Relaxed structures: amorphous SiO2/HfO2 with an oxide layer of 50% Ga and 50% Ho

Each slab has the added oxide between SiO2 below and HfO2 above. Learned potentials melted, quenched and relaxed it. DFT then relaxed only its middle, for up to 12 steps.

A slab (Ga4Hf24Ho4O108Si24), relaxed in r2SCAN:
164
Lattice="10.5 0 0 0 10.5 0 0 0 29" pbc="T T F"
O 7.487 4.775 5.344
O 4.785 4.361 5.454
O 6.222 2.207 5.617
O 2.153 3.563 5.814
O 9.976 4.324 5.778
O 9.567 6.902 5.809
Si 6.265 3.812 5.903
O 1.538 8.068 6.03
O 0.274 1.742 6.103
Si 8.825 5.439 6.107
O 9.984 9.557 6.199
O 6.051 10.086 6.176
O 8.296 1.01 6.27
Si 0.625 3.317 6.348
Si 3.409 4.463 6.337
O 2.889 5.972 6.358
O 4.306 8.141 6.434
Si 10.488 8.053 6.548
Si 6.728 1.001 6.6
Si 9.77 0.587 6.691
Si 2.859 7.511 6.798
Si 5.507 8.925 7.18
O 6.395 3.799 7.523
O 8.242 5.737 7.594
O 6.797 7.999 7.618
O 0.604 3.731 7.902
O 3.838 4.085 7.87
O 6.477 1.127 8.228
O 0.049 7.833 8.199
O 9.853 0.628 8.298
Si 7.15 6.618 8.411
O 2.609 7.785 8.382
Si 5.287 4.387 8.533
O 4.895 9.647 8.498
O 5.663 5.964 8.599
Si 1.28 8.155 9.179
O 1.454 9.753 9.245
O 1.546 1.798 9.327
Si 5.645 0.304 9.356
Si 0.53 0.524 9.444
Si 0.999 3.316 9.383
O 7.708 6.797 9.92
O 5.224 3.823 10.011
O 2.015 4.367 10.09
O 4.669 1.29 10.237
O 10.193 3.217 10.366
O 6.629 10.15 10.44
O 1.067 7.391 10.557
O 0.014 0.403 10.983
Si 4.774 2.688 11.045
Si 7.439 6.746 11.532
Si 2.348 4.348 11.679
O 3.388 3.087 11.828
O 3.516 8.57 11.772
Ga 2.209 7.36 11.923
O 6.43 7.968 11.927
Si 10.143 3.3 11.976
O 6.692 5.327 11.962
Si 6.634 9.584 11.962
O 5.981 2.751 12.148
O 8.598 3.569 12.333
O 3.033 5.654 12.342
O 2.4 0.336 12.435
Si 0.75 0.536 12.427
O 0.8 4.438 12.396
O 8.799 6.832 12.365
Si 7.032 3.904 12.626
O 8.037 9.975 12.617
Si 3.66 9.796 12.78
O 5.29 10.249 12.766
O 0.329 2.09 12.869
O 1.429 7.308 13.588
O 0.158 10.107 13.587
Ho 9.844 6.457 14.128
Ga 8.856 9.499 14.193
O 6.819 3.851 14.261
O 3.554 9.465 14.361
Hf 2.603 5.764 14.535
O 2.591 3.632 14.564
O 9.377 3.522 14.925
O 9.874 8.239 15.172
O 7.359 9.619 15.194
Hf 0.812 3.068 15.303
Ho 4.713 3.057 15.276
O 4.4 5.414 15.269
Ho 1.494 9.173 15.299
Si 7.971 4.108 15.444
Hf 5.459 10.087 15.406
O 6.316 1.488 15.475
O 0.8 5.35 15.46
O 8.057 5.759 15.457
O 0.837 1.129 15.716
O 2.6 7.325 15.922
O 3.934 1.072 15.977
O 5.288 8.223 16.591
O 7.561 3.52 16.9
Hf 4.274 6.555 16.981
Ho 7.652 1.129 17.267
O 0.864 3.235 17.291
Ga 0.793 6.146 17.269
Ga 7.804 6.249 17.267
O 2.161 9.935 17.308
O 9.577 10.199 17.31
O 4.262 3.313 17.415
O 5.827 10.368 17.43
O 2.486 5.501 17.6
O 9.537 5.575 17.614
O 6.053 5.692 17.578
Hf 0.693 1.035 17.736
Hf 4.262 1.224 17.913
O 7.742 7.795 18.236
O 0.663 7.714 18.308
O 9.438 1.995 18.419
O 6.065 2.013 18.628
O 2.443 1.815 18.671
Hf 5.859 8.83 18.687
Hf 2.501 3.853 18.783
Hf 9.505 3.903 18.843
Hf 5.93 3.966 18.774
O 4.058 7.654 18.78
Hf 9.367 8.982 18.817
Hf 2.368 8.794 18.906
O 7.66 10.048 19.327
O 4.149 10.138 19.34
O 0.74 4.716 19.436
O 7.734 4.717 19.387
O 0.661 10.116 19.408
O 4.207 4.766 19.45
O 2.437 3.648 21.015
O 5.939 3.645 21.014
O 9.434 3.647 21.012
O 2.441 8.898 21.019
O 5.935 8.896 21.013
O 9.436 8.896 21.016
O 2.437 0.925 21.211
O 5.935 0.924 21.212
O 9.436 0.923 21.21
O 2.437 6.176 21.21
O 5.937 6.173 21.207
O 9.437 6.175 21.21
Hf 0.686 5.063 21.497
Hf 4.187 5.061 21.496
Hf 7.686 5.061 21.496
Hf 0.686 10.312 21.5
Hf 4.185 10.311 21.501
Hf 7.684 10.311 21.498
Hf 2.436 2.398 22.6
Hf 5.936 2.399 22.6
Hf 9.435 2.399 22.597
Hf 2.438 7.647 22.602
Hf 5.937 7.648 22.598
Hf 9.437 7.648 22.601
O 0.686 1.254 23.024
O 4.184 1.252 23.026
O 7.686 1.253 23.022
O 0.683 3.695 22.971
O 4.188 3.693 22.972
O 7.686 3.695 22.974
O 0.688 6.502 23.024
O 4.188 6.5 23.023
O 7.687 6.502 23.022
O 0.685 8.944 22.975
O 4.19 8.943 22.978
O 7.684 8.944 22.972

A slab (Ga4Hf24Ho4O108Si24), relaxed in r2SCAN:
164
Lattice="10.5 0 0 0 10.5 0 0 0 29" pbc="T T F"
O 8.751 1.072 5.302
O 0.899 1.515 5.419
O 9.747 3.645 5.51
O 7.981 8.925 5.58
O 6.188 0.344 5.78
O 3.649 1.097 5.834
O 9.071 6.394 5.786
Si 9.928 2.061 5.89
Si 7.746 10.481 6.019
O 7.373 4.471 6.159
Si 8.949 4.845 6.291
Si 2.13 1.106 6.418
Si 8.864 7.868 6.461
O 10.311 8.581 6.54
Si 5.07 1.144 6.632
O 5.533 2.681 6.799
O 1.906 10.106 6.994
Si 6.373 3.944 7.309
O 9.815 1.931 7.519
O 8.029 0.079 7.625
O 2.064 2.247 7.551
O 5.334 5.141 7.65
Si 0.784 9.171 7.677
O 9.45 4.824 7.848
O 8.181 7.773 7.946
O 4.922 0.519 8.133
O 1.421 7.861 8.363
Si 9.256 0.728 8.458
O 7.304 3.575 8.603
O 10.433 10.126 8.69
O 3.167 4.187 8.799
Si 4.35 5.271 8.919
Si 2.384 2.801 9.014
O 3.718 6.763 8.998
Si 8.505 4.539 9.143
Si 8.072 7.505 9.52
Si 2.633 7.851 9.453
O 3.225 9.361 9.501
Si 4.114 0.264 9.563
O 7.903 5.926 9.681
O 8.738 1.336 9.849
O 3.21 1.613 9.756
O 1.04 3.008 9.823
O 5.18 4.957 10.245
O 9.353 8.144 10.313
O 9.292 4.039 10.444
O 6.771 8.043 10.379
O 2.043 7.24 10.842
O 4.994 0.112 10.902
Si 0.214 3.605 11.044
Si 8.77 1.381 11.47
O 1.082 4.881 11.555
O 10.241 2.18 11.849
Si 5.052 5.031 11.838
Si 9.394 8.813 11.8
O 8.839 10.319 11.882
Si 2.064 6.098 11.989
Si 6.683 7.646 11.955
O 7.646 2.172 12.239
O 3.587 5.624 12.309
O 6.204 6.127 12.276
O 5.094 3.604 12.51
O 0.336 8.831 12.466
O 8.237 7.887 12.598
Ga 4.627 9.97 12.558
O 3.04 9.082 12.836
O 5.87 8.62 12.929
Ga 6.287 2.541 13.39
O 1.605 6.83 13.392
Si 1.65 8.542 13.425
O 2.046 1.27 13.532
O 5.627 0.748 13.723
Ga 0.383 2.061 13.717
O 0.384 3.819 13.828
O 9.821 0.817 14.518
O 6.436 3.845 14.716
Si 2.808 1.379 14.94
Ho 7.495 8.1 14.851
O 1.291 8.957 14.933
O 8.771 6.341 14.987
O 3.568 2.773 15.209
O 3.775 0.104 15.266
Ho 4.253 4.871 15.3
Ho 0.266 5.284 15.259
Si 5.387 0.343 15.365
O 5.97 6.491 15.602
Hf 7.518 5.054 15.831
O 6.023 9.418 15.828
Hf 0.094 10.272 15.924
O 2.212 4.758 16.046
O 1.672 1.382 16.134
O 9.234 3.92 16.102
O 5.852 1.604 16.185
O 9.069 8.905 16.243
Hf 2.468 3.128 17.231
O 4.44 4.156 17.346
O 10.128 0.926 17.541
O 7.23 4.089 17.613
O 0.352 6.333 17.619
O 3.647 6.616 17.578
O 7.632 6.742 17.642
Ho 5.414 7.922 17.556
Hf 9.15 2.822 17.797
O 0.582 3.431 17.929
O 7.54 1.562 17.972
O 3.87 1.712 17.973
Hf 5.739 2.609 17.998
Hf 9.403 7.761 17.991
O 0.772 8.95 18.022
Ga 2.231 7.736 18.193
O 3.489 9.093 18.25
O 5.914 9.586 18.836
O 2.447 4.149 19.174
Hf 0.539 5.085 19.243
Hf 4.069 5.313 19.189
O 9.004 9.341 19.211
Hf 0.256 0.11 19.266
Hf 3.991 0.198 19.252
Hf 7.468 0.159 19.346
O 9.137 4.183 19.323
Hf 7.397 5.384 19.278
O 5.707 4.133 19.559
O 5.683 6.708 19.605
O 2.085 0.886 19.696
O 2.102 6.676 19.741
O 5.698 1.419 19.776
O 9.269 1.417 19.829
O 9.219 6.654 19.752
O 0.426 0.21 21.396
O 3.927 0.205 21.394
O 7.431 0.204 21.395
O 0.434 5.461 21.401
O 3.926 5.453 21.399
O 7.427 5.454 21.396
O 0.429 2.738 21.587
O 3.928 2.731 21.591
O 7.431 2.73 21.59
O 0.43 7.986 21.59
O 3.929 7.98 21.593
O 7.43 7.98 21.591
Hf 2.177 1.619 21.877
Hf 5.678 1.617 21.878
Hf 9.181 1.618 21.88
Hf 2.179 6.867 21.885
Hf 5.679 6.867 21.882
Hf 9.181 6.869 21.881
Hf 0.43 4.204 22.982
Hf 3.928 4.202 22.982
Hf 7.43 4.202 22.98
Hf 0.43 9.456 22.98
Hf 3.93 9.454 22.979
Hf 7.431 9.453 22.98
O 2.178 0.248 23.349
O 5.679 0.246 23.351
O 9.177 0.247 23.355
O 2.177 3.054 23.406
O 5.679 3.054 23.404
O 9.181 3.055 23.408
O 2.179 5.497 23.361
O 5.677 5.495 23.354
O 9.176 5.496 23.352
O 2.179 8.307 23.409
O 5.68 8.305 23.405
O 9.181 8.305 23.407

A slab (Ga4Hf24Ho4O108Si24), relaxed in r2SCAN:
164
Lattice="10.5 0 0 0 10.5 0 0 0 30" pbc="T T F"
O 8.5 3.417 5.415
O 6.526 1.433 5.933
Si 7.221 2.867 6.335
O 3.839 0.305 6.503
O 5.876 3.805 6.548
Si 9.366 3.855 6.804
Si 5.399 0.698 6.9
O 0.466 3.497 7.024
O 9.153 5.465 6.957
O 6.089 9.77 7.167
O 1.533 9.385 7.354
O 3.312 3.668 7.648
Si 2.679 0.043 7.651
O 8.234 2.994 7.687
O 7.688 7.738 7.745
O 1.906 1.447 7.883
Si 1.785 3.06 7.95
Si 4.943 3.433 7.858
O 5.182 1.82 8.09
Si 8.811 6.591 8.078
O 10.291 7.312 8.27
Si 6.584 8.789 8.335
Si 1.046 8.331 8.533
O 5.672 4.279 9.038
O 2.461 7.602 8.976
O 5.242 8.067 8.957
O 3.459 9.999 8.997
O 8.081 5.749 9.275
O 1.367 3.552 9.446
O 7.314 9.8 9.384
Si 3.756 8.474 9.529
O 0.505 9.265 9.747
Si 6.751 5.074 9.995
O 9.499 3.071 10.615
O 9.242 0.331 10.748
Si 0.595 2.999 10.775
O 6.128 6.39 10.757
Si 8.051 9.758 10.831
Si 0.297 10.412 10.9
O 1.045 1.391 10.982
O 7.077 3.887 11.046
O 3.879 7.999 11.056
O 8.725 8.391 11.455
Si 5.04 7.071 11.744
Si 8.399 3.345 11.816
O 6.991 10.288 11.915
O 0.874 4.12 11.991
O 0.478 9.502 12.249
O 4.409 5.74 12.397
O 4.555 0.324 12.574
O 8.889 4.72 12.578
O 0.012 6.769 12.636
O 3.487 3.19 12.659
Si 9.884 8.303 12.664
O 8.336 2.138 12.837
O 5.632 8.192 12.778
Si 10.391 5.143 12.857
Si 5.83 9.826 12.94
Si 4.059 1.725 13.288
Si 3.583 4.714 13.288
O 2.332 5.664 13.758
O 5.433 2.242 13.96
O 9.338 8.792 14.094
Ho 8.621 0.548 14.229
O 2.865 1.228 14.238
O 6.484 10.028 14.402
O 0.122 4.871 14.527
O 4.334 4.523 14.746
O 6.914 4.266 14.793
O 0.201 1.301 14.863
Si 5.596 3.416 15.051
Si 1.36 5.816 15.063
Si 1.705 1.018 15.346
O 0.861 7.254 15.601
O 4.34 7.691 15.656
O 8.292 1.828 15.963
Ga 7.345 5.379 16.133
O 8.038 7.085 16.131
Ho 6.451 8.703 16.148
O 1.902 10.073 16.053
O 2.221 5.182 16.299
Ga 3.977 6.008 16.286
O 1.948 2.279 16.417
Ho 10.084 2.928 16.43
O 5.213 2.774 16.469
O 8.507 9.642 16.499
Hf 9.763 8.011 16.637
O 5.585 5.468 16.937
Hf 3.254 8.895 16.905
O 4.836 10.03 16.886
O 8.698 4.556 16.983
Ga 3.59 2.561 17.182
Ga 8.351 0.735 17.419
O 3.292 6.926 17.998
O 10.035 1.246 18.059
O 10.193 6.553 18.239
O 10.482 8.977 18.392
O 0.063 3.931 18.536
O 3.584 3.99 18.505
O 6.571 8.853 18.469
O 3.772 1.411 18.569
Ho 1.761 5.335 18.579
O 7.04 0.97 18.662
O 7.083 6.286 18.754
O 6.998 3.763 18.945
Hf 8.728 5.14 18.943
O 3.403 9.339 18.868
Hf 5.445 5.068 18.989
Hf 5.239 10.446 18.976
Hf 10.489 0.049 19.715
O 1.475 1.439 20.116
Hf 10.438 7.694 20.145
Hf 6.942 7.811 20.117
Hf 3.523 2.58 20.223
Hf 0.106 2.896 20.249
O 1.74 6.711 20.227
O 5.083 6.692 20.185
Hf 3.403 7.88 20.181
Hf 7.188 2.277 20.264
O 9.087 1.438 20.439
O 5.318 1.412 20.502
O 8.767 6.661 20.46
O 1.843 3.976 20.624
O 8.976 9.254 20.583
O 5.039 3.97 20.677
O 8.825 3.971 20.665
O 1.436 9.247 20.663
O 5.274 9.191 20.674
O 3.493 2.796 22.318
O 6.989 2.799 22.32
O 10.495 2.803 22.316
O 3.494 8.047 22.309
O 6.994 8.051 22.313
O 10.494 8.053 22.317
O 3.495 0.074 22.511
O 6.996 0.079 22.506
O 10.495 0.079 22.503
O 3.494 5.321 22.505
O 6.995 5.326 22.508
O 10.493 5.33 22.514
Hf 1.741 4.211 22.8
Hf 5.244 4.207 22.799
Hf 8.745 4.213 22.801
Hf 1.744 9.461 22.795
Hf 5.246 9.461 22.795
Hf 8.745 9.462 22.796
Hf 3.495 1.544 23.902
Hf 6.995 1.544 23.901
Hf 10.496 1.546 23.898
Hf 3.495 6.795 23.892
Hf 6.995 6.797 23.896
Hf 10.495 6.8 23.902
O 1.743 0.396 24.324
O 5.247 0.398 24.323
O 8.746 0.396 24.324
O 1.741 2.838 24.274
O 5.24 2.84 24.278
O 8.746 2.838 24.271
O 1.746 5.649 24.325
O 5.244 5.648 24.319
O 8.742 5.65 24.33
O 1.747 8.09 24.268
O 5.244 8.089 24.267
O 8.744 8.092 24.269

A slab (Ga4Hf24Ho4O108Si24), relaxed in r2SCAN:
164
Lattice="10.5 0 0 0 10.5 0 0 0 29" pbc="T T F"
O 1.021 2.878 5.383
O 8.848 3.365 5.362
O 9.662 0.844 5.513
O 3.728 3.622 5.548
O 8.934 8.699 5.51
O 1.872 5.429 5.569
O 8.555 5.945 5.592
O 6.349 4.383 5.844
O 5.6 1.878 5.851
Si 10.038 2.383 5.902
Si 2.183 3.877 5.978
Si 7.954 4.515 6.109
O 3.03 7.819 6.197
Si 8.817 10.15 6.245
Si 5.149 3.364 6.296
Si 9.135 7.288 6.311
O 4.617 9.996 6.365
O 7.244 10.468 6.361
Si 1.817 6.752 6.524
O 0.26 7.228 6.489
Si 5.798 0.552 6.741
Si 4.233 8.568 7.031
O 5.679 7.827 7.226
O 10.024 2.492 7.53
O 2.139 3.711 7.599
O 8.171 4.303 7.724
O 8.223 7.359 7.67
O 9.385 9.998 7.746
O 4.959 3.397 7.924
O 2.187 6.271 8.036
O 5.723 0.973 8.323
Si 6.803 7.678 8.395
Si 9.48 3.697 8.472
O 3.749 8.803 8.545
O 1.15 9.013 8.543
O 0.044 4.913 8.575
Si 1.66 4.864 8.631
Si 10.202 9.527 9.027
Si 5.351 2.355 9.137
O 6.936 9.033 9.258
O 6.295 6.541 9.443
Si 2.484 9.064 9.477
O 9.284 3.108 9.927
O 9.353 8.438 9.955
O 10.336 0.275 10.079
O 4.158 1.986 10.139
O 6.499 3.068 10.085
O 2.135 4.545 10.176
O 2.65 10.425 10.268
O 2.282 7.838 10.5
Si 7.901 8.901 10.54
Si 5.993 6.656 11.028
Si 3.809 0.704 11.133
O 8.076 10.301 11.324
O 5.074 10.238 11.424
Si 9.648 0.358 11.545
Si 9.503 3.332 11.49
Si 6.583 3.662 11.622
O 6.019 5.194 11.637
O 4.611 7.287 11.575
O 7.136 7.801 11.553
Si 1.804 4.613 11.784
O 0.148 4.422 11.892
Si 2.993 7.435 11.864
O 9.7 1.871 12.113
O 8.17 4.03 12.079
O 2.213 6.094 12.33
O 3.208 1.213 12.503
O 10.266 9.898 12.646
O 5.951 2.701 12.682
O 2.462 3.743 12.956
O 2.859 8.475 13.057
Ho 5.948 9.403 13.108
O 9.39 7.778 13.84
Ho 4.237 2.348 13.901
Ho 9.235 5.71 13.874
Si 9.515 9.363 14.011
O 7.98 10.081 14.059
O 4.493 4.667 14.537
O 5.363 0.454 14.592
O 7.272 5.887 14.588
Ga 3.126 8.057 14.773
O 5.066 8.118 14.81
Hf 2.384 4.624 14.893
O 0.487 5.051 14.868
Ga 7.187 0.866 15.214
O 10.373 9.898 15.242
Hf 5.596 6.016 15.438
O 2.734 2.823 15.645
O 2.936 6.502 15.709
O 2.79 9.581 15.731
O 7.522 2.503 15.787
Hf 4.752 9.78 16.409
O 6.737 10.205 16.592
Hf 1.021 9.774 16.854
O 6.055 5.344 17.22
O 1.198 1.19 17.347
O 4.139 0.906 17.455
O 4.495 8.073 17.514
O 9.78 8.608 17.488
Ga 7.87 2.71 17.598
O 3.244 4.525 17.614
Hf 2.692 2.519 17.687
O 1.712 8.106 17.741
O 8.932 1.081 17.823
O 8.666 4.472 17.851
Hf 2.834 6.514 17.928
O 7.211 7.796 17.93
Hf 8.095 9.62 18.03
Ga 7.632 6.034 18.317
O 6.363 2.535 18.669
O 1.069 3.064 18.892
O 1.109 6.047 18.942
Ho 5.148 4.447 19.088
O 0.956 9.962 19.099
Hf 10.458 1.237 19.172
Hf 0.164 8.048 19.221
O 6.452 9.887 19.232
Hf 5.111 0.923 19.326
Hf 10.212 4.548 19.269
Hf 5.499 7.998 19.327
O 3.799 2.594 19.563
O 9.168 6.394 19.611
O 3.876 6.474 19.619
O 6.405 6.164 19.702
O 9.173 2.806 19.783
O 9.096 9.673 19.77
O 4.016 9.758 19.782
O 5.055 1.047 21.37
O 10.302 1.044 21.35
O 5.053 4.545 21.369
O 10.303 4.539 21.354
O 5.056 8.041 21.368
O 10.303 8.045 21.352
O 7.773 4.542 21.547
O 7.774 8.04 21.544
O 2.527 1.043 21.557
O 7.774 1.04 21.553
O 2.529 4.539 21.559
O 2.53 8.044 21.558
Hf 8.892 2.792 21.832
Hf 8.893 6.291 21.832
Hf 8.891 9.79 21.831
Hf 3.645 2.791 21.855
Hf 3.646 6.293 21.852
Hf 3.643 9.794 21.851
Hf 1.05 1.041 22.94
Hf 1.054 4.538 22.942
Hf 6.31 4.54 22.948
Hf 1.054 8.042 22.939
Hf 6.312 8.038 22.947
Hf 6.31 1.039 22.951
O 5.016 2.795 23.328
O 10.26 2.79 23.307
O 5.014 6.292 23.328
O 10.261 6.292 23.306
O 5.014 9.794 23.323
O 10.258 9.796 23.305
O 2.202 2.788 23.376
O 7.458 2.792 23.365
O 2.201 6.291 23.369
O 7.459 6.291 23.363
O 2.2 9.791 23.372
O 7.458 9.785 23.365

A slab (Ga4Hf24Ho4O108Si24), relaxed in r2SCAN:
164
Lattice="10.5 0 0 0 10.5 0 0 0 29" pbc="T T F"
O 0.013 8.662 5.142
O 0.058 4.29 5.15
O 8.322 10.027 5.221
O 9.067 2.102 5.259
O 1.52 6.485 5.393
O 8.272 7.332 5.416
O 6.614 1.457 5.54
O 2.605 4.09 5.515
O 2.578 8.879 5.482
O 8.034 4.657 5.612
Si 9.26 3.594 5.819
Si 9.034 8.709 5.792
Si 8.101 0.973 5.895
Si 1.323 4.971 5.89
Si 1.286 8.006 5.871
O 4.821 10.1 5.905
O 4.25 2.17 5.999
O 4.728 7.453 6.036
O 4.949 4.838 6.338
Si 3.943 8.838 6.332
Si 5.319 1.043 6.395
Si 3.852 3.66 6.428
Si 8.076 6.075 6.419
Si 5.199 6.271 7.042
O 6.773 6.34 7.303
O 9.481 3.463 7.436
O 9.126 8.83 7.416
O 8.233 0.871 7.518
O 1.112 4.947 7.518
O 9.29 6.03 7.501
O 1.049 8.034 7.483
O 3.565 8.89 7.911
O 5.707 0.946 7.986
O 3.523 3.583 7.988
Si 10.117 4.784 8.14
Si 10.39 8.672 8.419
O 4.507 6.543 8.49
Si 7.152 0.854 8.737
O 1.491 1.993 8.765
Si 3.888 7.886 9.109
O 0.338 10.195 9.088
Si 2.907 2.747 9.219
Si 0.346 1.243 9.612
O 9.354 1.786 9.585
O 10.489 4.63 9.711
O 7.217 10.027 9.659
O 6.967 2.09 9.786
O 9.975 7.865 9.759
O 5.018 8.614 9.935
O 2.587 7.691 10.018
O 3.742 1.645 10.084
O 2.545 3.949 10.222
Si 8.278 2.479 10.626
Si 6.175 9.346 10.716
Si 1.062 4.04 10.814
O 8.306 4.048 10.839
O 0.64 2.373 11.166
O 2.714 10.017 11.294
Si 3.819 0.714 11.425
Si 9.934 8.11 11.388
Si 2.455 8.398 11.496
O 5.348 0.024 11.589
O 6.892 8.308 11.645
O 9.421 9.57 11.822
O 0.946 8.034 11.949
O 8.591 1.756 12.052
O 9.085 6.91 12.12
O 1.11 4.819 12.181
Ga 8.641 5.11 12.235
O 3.368 7.675 12.559
O 3.714 1.438 12.856
Ga 8.592 0.111 13.043
Ga 10.215 2.553 12.98
O 7.086 5.446 13.152
Ho 2.521 5.969 13.518
Hf 7.294 7.566 13.467
O 9.515 4.157 13.602
O 6.331 2.249 13.821
O 4.118 4.321 13.803
O 7.293 9.696 13.9
Ho 5.415 0.388 14.03
O 1.241 2.101 14.06
O 5.477 7.277 14.116
O 9.509 1.19 14.238
Hf 6.142 4.049 14.416
Hf 3.219 2.724 14.652
O 0.786 6.321 14.844
O 8.496 7.074 15.01
Si 0.346 1.231 15.197
Hf 9.453 5.439 15.336
O 3.289 6.889 15.483
O 4.083 1.148 15.569
Si 4.883 7.176 15.6
O 0.927 10.316 15.568
O 2.118 3.807 15.833
O 7.73 4.34 15.811
O 5.209 3.417 16.137
O 5.36 8.522 16.375
O 5.646 6.028 16.488
O 0.107 2.075 16.589
Hf 1.607 6.755 16.675
O 10.389 5.512 17.151
Hf 6.513 4.21 17.527
O 1.929 8.46 17.609
Ho 1.089 0.138 17.717
Ho 4.571 1.641 17.669
Hf 1.365 3.584 17.703
O 2.537 5.417 17.786
O 7.075 2.225 17.884
Hf 6.303 7.619 17.936
O 2.427 1.932 17.954
O 7.51 5.942 18.302
O 4.349 10.198 18.502
O 9.564 0.162 18.661
O 9.992 3.562 18.785
O 4.947 3.918 18.801
O 7.372 8.959 18.779
Hf 8.692 2.022 18.997
O 4.68 7.181 18.963
O 9.902 7.37 19.235
Hf 3.23 8.793 19.246
Hf 9.211 5.527 19.398
Ga 9.069 8.992 19.429
Hf 3.677 5.364 19.462
O 1.627 10.06 19.7
O 2.228 3.947 19.789
O 7.626 3.819 19.956
O 2.463 6.885 20.194
O 8.228 1.251 20.796
O 0.371 1.774 21.049
O 0.095 5.058 21.117
O 3.477 9.464 21.127
O 8.385 6.086 21.231
O 4.968 5.3 21.347
O 8.557 8.917 21.286
O 5.872 8.674 21.428
Hf 1.761 0.123 21.628
Hf 1.476 3.469 21.593
Hf 6.46 3.781 21.613
Hf 6.902 0.02 21.695
O 5.765 1.86 21.768
Hf 1.367 6.731 21.85
O 0.909 8.699 21.964
O 2.788 2.019 22.119
Hf 7.039 7.203 22.375
Hf 9.459 1.705 22.538
O 2.404 4.926 22.599
O 8.093 3.2 22.66
Hf 9.248 5.013 22.755
Hf 4.247 8.84 22.831
Hf 9.632 8.983 22.997
O 0.28 0.255 23.149
O 6.97 5.276 23.062
O 2.951 7.253 23.057
O 8.282 0.161 23.204
Hf 4.374 1.61 23.201
O 0.056 3.393 23.181
Hf 4.258 5.513 23.162
O 10.331 6.673 23.241
O 5.566 10.421 23.321
O 3.052 10.402 23.361
O 5.336 7.226 23.595
O 4.705 3.56 23.676
O 8.098 7.961 23.768

A slab (Ga4Hf24Ho4O108Si24), relaxed in r2SCAN:
164
Lattice="10.5 0 0 0 10.5 0 0 0 29" pbc="T T F"
O 4.976 3.59 5.314
O 7.311 4.863 5.366
O 5.118 6.359 5.375
O 6.064 8.851 5.426
O 5.819 0.955 5.515
O 8.28 0.032 5.647
O 8.697 2.614 5.62
O 0.345 1.408 5.693
O 3.318 1.573 5.793
Si 5.746 4.946 5.831
O 3.46 8.271 6.029
Si 4.845 2.131 6.066
O 9.864 5.05 6.124
Si 5.002 7.804 6.104
Si 6.719 10.214 6.051
Si 9.296 1.217 6.196
Si 8.514 4.124 6.178
Si 1.825 1.175 6.37
O 1.703 10.051 6.376
O 1.164 7.209 6.581
Si 2.095 8.552 6.856
Si 0.31 5.913 7.155
O 5.679 4.941 7.463
O 5.481 2.404 7.576
O 1.847 2.175 7.658
O 7.958 3.794 7.675
O 5.318 7.782 7.704
O 6.62 9.999 7.688
O 9.252 0.925 7.826
O 1.253 4.799 7.888
Si 6.4 3.652 8.147
O 9.771 6.56 8.181
O 2.117 8.838 8.455
Si 1.799 3.466 8.637
Si 5.643 9.071 8.637
O 8.858 8.914 8.855
O 4.357 10.012 8.955
Si 9.03 0.024 9.135
O 3.278 3.747 9.288
Si 9.489 7.512 9.435
Si 2.892 9.689 9.593
O 5.986 3.788 9.707
O 10.411 0.345 9.901
O 2.41 0.691 9.931
O 0.89 2.908 9.882
O 6.201 8.516 10.025
O 7.853 0.524 10.164
Si 4.492 4.296 10.249
O 0.406 7.539 10.197
Si 1.031 1.378 10.417
O 4.306 5.918 10.36
O 8.339 6.988 10.446
O 2.633 8.778 10.946
Si 7.151 7.835 11.155
Si 1.185 8.172 11.457
Si 7.741 0.21 11.768
O 4.534 3.86 11.828
O 0.973 1.361 12.036
O 7.684 9.111 12.014
O 0.192 9.299 12
Ga 4.705 6.315 12.073
O 6.365 6.925 12.195
O 9.043 0.735 12.571
O 6.502 0.899 12.557
O 1.371 7.097 12.632
Si 0.055 0.197 12.769
O 8.754 3.928 13.124
Ho 6.804 2.991 13.363
Ho 3.164 4.122 13.575
O 3.939 6.171 13.652
O 0.778 4.951 13.866
Si 0.749 6.651 14.083
Si 9.912 4.056 14.196
O 0.615 10.45 14.237
O 2.972 2.136 14.309
O 9.698 6.928 14.419
O 5.195 3.44 14.636
Ho 6.368 10.342 14.618
O 10.499 2.603 14.726
Ga 1.448 1.393 14.86
O 7.557 1.81 15.056
O 8.176 9.448 15.127
O 1.635 7.131 15.315
O 4.621 8.778 15.44
O 9.153 4.492 15.643
O 3.145 4.496 15.754
Ho 3.637 6.613 15.868
O 5.224 0.898 16.129
Hf 4.013 2.728 16.138
Hf 9.037 6.561 16.292
O 2.48 0.862 16.394
Hf 8.94 2.453 16.361
Ga 3.878 10.087 16.435
Si 8.854 9.731 16.526
O 9.792 0.553 16.731
O 7.262 7.047 16.81
O 9.737 8.472 17.091
O 0.118 2.788 17.504
O 7.575 9.945 17.62
O 10.238 6.021 17.78
O 4.766 6.6 17.816
O 5.061 2.704 17.937
O 2.478 2.879 17.923
O 2.225 6.182 17.957
O 1.885 9.539 18.011
O 7.898 2.549 18.053
O 4.801 9.751 18.092
Hf 1.219 1.107 18.159
Hf 6.13 8.025 18.18
Hf 6.263 1.133 18.386
Hf 0.984 4.427 18.411
Hf 0.917 7.756 18.366
Hf 3.677 6.154 19.53
O 2.529 0.97 19.64
Hf 3.754 2.863 19.574
O 7.468 8.163 19.579
Hf 3.397 9.565 19.647
O 10.245 0.914 19.685
Ga 8.991 2.429 19.712
Hf 8.713 9.616 19.66
O 10.152 3.965 19.833
O 2.375 7.84 19.843
O 7.668 0.894 19.861
O 2.384 4.48 19.858
O 10.274 8.296 19.883
O 5.035 1.069 19.975
O 4.913 4.502 20.008
O 4.892 7.972 19.98
O 9.04 9.707 21.649
O 3.792 2.698 21.659
O 9.043 2.694 21.658
O 3.794 6.191 21.653
O 9.042 6.196 21.653
O 3.792 9.708 21.651
O 6.318 2.693 21.847
O 1.065 9.698 21.847
O 1.067 2.696 21.857
O 1.064 6.194 21.85
O 6.316 6.189 21.854
O 6.314 9.693 21.851
Hf 5.199 0.944 22.139
Hf 10.449 0.946 22.142
Hf 5.199 4.44 22.144
Hf 10.451 4.443 22.145
Hf 5.205 7.942 22.14
Hf 10.452 7.946 22.137
Hf 2.535 2.695 23.244
Hf 7.782 2.691 23.24
Hf 2.537 6.194 23.236
Hf 7.787 6.19 23.239
Hf 2.536 9.698 23.234
Hf 7.787 9.695 23.236
O 3.825 0.946 23.613
O 9.074 0.943 23.614
O 3.827 4.445 23.617
O 9.075 4.445 23.613
O 3.829 7.947 23.606
O 9.079 7.947 23.606
O 1.383 0.943 23.668
O 6.632 0.944 23.665
O 1.386 4.447 23.671
O 6.635 4.439 23.669
O 1.39 7.946 23.659
O 6.64 7.941 23.665
